Relaxed structures from a DFT study of gaseous VCp2; name: bis(cyclopentadienyl)vanadium

They can include metastable forms and fragments. An ion may have rearranged or come apart. Learned potentials proposed many of the starting structures.

The neutral form of VCp2 (10 C, 10 H and 1 V atoms, quartet), relaxed in ωB97X-D3(BJ):
21
pbc="F F F"
V -0.001 0.001 0.001
C 1.594 1.584 -0.317
C 1.015 1.787 0.966
C 1.287 0.638 1.758
C 2.036 -0.275 0.965
C 2.225 0.31 -0.317
H 1.56 2.283 -1.154
H 0.458 2.669 1.285
H 0.975 0.483 2.791
H 2.397 -1.253 1.283
H 2.759 -0.141 -1.155
C -1.038 -1.296 -1.546
C -1.221 -1.895 -0.269
C -1.971 -0.993 0.536
C -2.251 0.163 -0.244
C -1.676 -0.024 -1.531
H -0.501 -1.733 -2.389
H -0.849 -2.872 0.039
H -2.275 -1.159 1.569
H -2.809 1.039 0.088
H -1.713 0.684 -2.359

The cation of VCp2 (10 C, 10 H and 1 V atoms, charge +1, triplet), relaxed in ωB97X-D3(BJ):
21
pbc="F F F"
V -0.35 -0.08 0.268
C -0.2 -2.232 0.817
C 0.66 -1.478 1.679
C 1.657 -0.879 0.874
C 1.408 -1.248 -0.482
C 0.27 -2.102 -0.511
H -1.078 -2.803 1.13
H 0.567 -1.387 2.763
H 2.461 -0.231 1.225
H 2 -0.943 -1.345
H -0.175 -2.552 -1.399
C -0.384 1.174 -1.585
C -1.697 1.124 -1.056
C -1.659 1.723 0.239
C -0.333 2.157 0.503
C 0.461 1.806 -0.62
H -0.07 0.79 -2.556
H -2.576 0.703 -1.546
H -2.506 1.812 0.924
H 0.014 2.654 1.41
H 1.529 1.992 -0.732
